Relaxed crystal structures

Fe3Al2Si3O12 (Cc), relaxed in r2SCAN+U:
{"group": "Cc", "cell": {"a": 16.314, "b": 11.536, "c": 11.535, "beta": 135}, "sites": [["Fe", "4a", 0, 0.0018, 0], ["Fe", "4a", 0.0001, 0.4981, 0.2502], ["Fe", "4a", 0.1231, 0.252, 0.2491], ["Fe", "4a", 0.2467, 0.375, 0.6201], ["Fe", "4a", 0.2511, 0.1248, 0.1253], ["Fe", "4a", 0.3733, 0.2481, 0.9995], ["Al", "4a", 0.2481, 0.0008, 0.373], ["Al", "4a", 0.2489, 0.4986, 0.8728], ["Al", "4a", 0.4968, 0.2511, 0.8724], ["Al", "4a", 0.4991, 0.2498, 0.3745], ["Si", "4a", 0.1232, 0.2496, 0.7473], ["Si", "4a", 0.2475, 0.1251, 0.6235], ["Si", "4a", 0.2485, 0.3749, 0.124], ["Si", "4a", 0.3731, 0.2504, 0.4974], ["Si", "4a", 0.4973, 0.0002, 0.9973], ["Si", "4a", 0.4971, 0.4997, 0.2471], ["O", "4a", 0.0326, 0.1994, 0.56], ["O", "4a", 0.0329, 0.2981, 0.7549], ["O", "4a", 0.0449, 0.4025, 0.4532], ["O", "4a", 0.0467, 0.0971, 0.8877], ["O", "4a", 0.0949, 0.0485, 0.2546], ["O", "4a", 0.0953, 0.453, 0.1865], ["O", "4a", 0.1504, 0.2164, 0.4777], ["O", "4a", 0.1507, 0.2854, 0.076], ["O", "4a", 0.1985, 0.0338, 0.6712], ["O", "4a", 0.2004, 0.4657, 0.978], ["O", "4a", 0.2127, 0.3472, 0.7866], ["O", "4a", 0.2147, 0.1527, 0.8877], ["O", "4a", 0.2814, 0.3476, 0.4534], ["O", "4a", 0.2831, 0.1526, 0.3582], ["O", "4a", 0.2961, 0.0348, 0.5741], ["O", "4a", 0.2985, 0.4656, 0.2708], ["O", "4a", 0.3451, 0.2151, 0.7705], ["O", "4a", 0.3454, 0.2831, 0.173], ["O", "4a", 0.4003, 0.049, 0.9915], ["O", "4a", 0.4003, 0.4488, 0.0602], ["O", "4a", 0.4469, 0.4026, 0.7864], ["O", "4a", 0.4491, 0.0976, 0.3585], ["O", "4a", 0.4639, 0.2024, 0.6861], ["O", "4a", 0.4643, 0.2995, 0.4917]]}

FeVO4 (P-1), relaxed in HSE06:
{"group": "P-1", "cell": {"a": 6.705, "b": 8.062, "c": 9.364, "alpha": 96.91, "beta": 106.44, "gamma": 101.79}, "sites": [["Fe", "2i", 0.7559, 0.6921, 0.4106], ["Fe", "2i", 0.4668, 0.8887, 0.2105], ["Fe", "2i", 0.9741, 0.3029, 0.0146], ["V", "2i", 0.0057, 0.997, 0.2571], ["V", "2i", 0.1994, 0.601, 0.3407], ["V", "2i", 0.522, 0.2977, 0.1278], ["O", "2i", 0.6456, 0.4818, 0.2514], ["O", "2i", 0.2503, 0.4408, 0.4261], ["O", "2i", 0.0535, 0.7, 0.4219], ["O", "2i", 0.1581, 0.0994, 0.4265], ["O", "2i", 0.4509, 0.7362, 0.3573], ["O", "2i", 0.7638, 0.8692, 0.2666], ["O", "2i", 0.5248, 0.1268, 0.2169], ["O", "2i", 0.1491, 0.8723, 0.1773], ["O", "2i", 0.3565, 0.7338, 0.0166], ["O", "2i", 0.268, 0.296, 0.0402], ["O", "2i", 0.9509, 0.1414, 0.151], ["O", "2i", 0.0569, 0.5271, 0.1471]]}

FeVMoO7 (P21/c), relaxed in r2SCAN+U:
{"group": "P2_1/c", "cell": {"a": 8.665, "b": 10.36, "c": 9.014, "beta": 109.04}, "sites": [["Fe", "4e", 0.2677, 0.5933, 0.756], ["V", "4e", 0.4001, 0.6063, 0.1789], ["Mo", "4e", 0.0892, 0.6114, 0.3154], ["O", "4e", 0.0842, 0.7739, 0.2635], ["O", "4e", 0.3491, 0.598, 0.984], ["O", "4e", 0.5798, 0.5335, 0.2685], ["O", "4e", 0.1525, 0.5968, 0.5196], ["O", "4e", -0.1053, 0.5446, 0.233], ["O", "4e", 0.2357, 0.5321, 0.2376], ["O", "4e", 0.4037, 0.7597, 0.239]]}

Fe2V2MoO11 (P3), relaxed in r2SCAN+U:
{"group": "P3", "cell": {"a": 5.416, "c": 11.863}, "sites": [["Fe", "1a", 0, 0, 0], ["Fe", "1b", "1/3", "2/3", 0.4646], ["Mo", "1b", "1/3", "2/3", 0.1558], ["V", "1c", "2/3", "1/3", 0.5704], ["V", "1c", "2/3", "1/3", 0.8688], ["O", "1b", "1/3", "2/3", 0.3089], ["O", "1c", "2/3", "1/3", 0.7149], ["O", "3d", 0.2508, 0.329, 0.1075], ["O", "3d", 0.6145, 0.0159, 0.5208], ["O", "3d", 0.7465, 0.6587, 0.9136]]}

Fe3V3Mo2O18 (P21/m), relaxed in r2SCAN+U:
{"group": "P2_1/m", "cell": {"a": 5.385, "b": 19.918, "c": 9.235, "beta": 89.67}, "sites": [["Fe", "4f", 0.2471, 0.01, 0.2642], ["Fe", "2e", 0.3031, 0.25, 0.7704], ["Mo", "4f", 0.2408, 0.0838, 0.9082], ["V", "4f", 0.75, 0.088, 0.4254], ["V", "2e", 0.8104, 0.25, 0.5458], ["O", "4f", 0.9435, 0.0515, 0.8773], ["O", "4f", 0.4501, 0.0479, 0.7862], ["O", "4f", 0.3326, 0.0659, 0.0858], ["O", "4f", 0.8377, 0.0546, 0.5831], ["O", "4f", 0.4585, 0.0649, 0.3863], ["O", "4f", 0.9482, 0.0641, 0.2942], ["O", "4f", 0.2397, 0.1741, 0.8799], ["O", "4f", 0.7561, 0.1798, 0.4431], ["O", "2e", 0.1085, 0.25, 0.6036], ["O", "2e", 0.6262, 0.25, 0.6956]]}

Fe3V3Mo2O18 (P21/m), relaxed in r2SCAN:
{"group": "P2_1/m", "cell": {"a": 5.381, "b": 19.891, "c": 9.226, "beta": 89.69}, "sites": [["Fe", "4f", 0.2469, 0.0103, 0.2644], ["Fe", "2e", 0.3029, 0.25, 0.7717], ["Mo", "4f", 0.2412, 0.0838, 0.9081], ["V", "4f", 0.7503, 0.088, 0.4255], ["V", "2e", 0.8098, 0.25, 0.5472], ["O", "4f", 0.9439, 0.0516, 0.8764], ["O", "4f", 0.4509, 0.048, 0.7861], ["O", "4f", 0.3324, 0.0655, 0.0859], ["O", "4f", 0.8356, 0.054, 0.5832], ["O", "4f", 0.459, 0.0649, 0.3846], ["O", "4f", 0.9503, 0.0641, 0.2949], ["O", "4f", 0.2403, 0.1744, 0.8806], ["O", "4f", 0.7568, 0.1797, 0.444], ["O", "2e", 0.1072, 0.25, 0.6064], ["O", "2e", 0.6235, 0.25, 0.6962]]}

Fe2Mo4O15 (P-6), relaxed in r2SCAN+U:
{"group": "P-6", "cell": {"a": 5.445, "c": 18.213}, "sites": [["Fe", "2g", 0, 0, 0.2077], ["Mo", "2h", "1/3", "2/3", 0.103], ["Mo", "2i", "2/3", "1/3", 0.2935], ["O", "1c", "1/3", "2/3", 0], ["O", "2i", "2/3", "1/3", 0.3857], ["O", "6l", 0.2539, 0.3322, 0.1332], ["O", "6l", 0.7305, 0.6712, 0.26]]}

Fe3V3Mo2O18 (P3), relaxed in r2SCAN+U:
{"group": "P3", "cell": {"a": 5.383, "c": 18.953}, "sites": [["Fe", "1a", 0, 0, 0], ["Fe", "1b", "1/3", "2/3", 0.2911], ["Fe", "1b", "1/3", "2/3", 0.6269], ["Mo", "1b", "1/3", "2/3", 0.0978], ["Mo", "1c", "2/3", "1/3", 0.7249], ["V", "1a", 0, 0, 0.3576], ["V", "1a", 0, 0, 0.5444], ["V", "1c", "2/3", "1/3", 0.9175], ["O", "1b", "1/3", "2/3", 0.1937], ["O", "1a", 0, 0, 0.4481], ["O", "1c", "2/3", "1/3", 0.821], ["O", "3d", 0.2555, 0.3285, 0.0675], ["O", "3d", 0.2701, 0.3173, 0.3265], ["O", "3d", 0.0755, 0.3257, 0.5726], ["O", "3d", 0.5882, 0.9958, 0.6943], ["O", "3d", 0.7418, 0.6588, 0.9458]]}
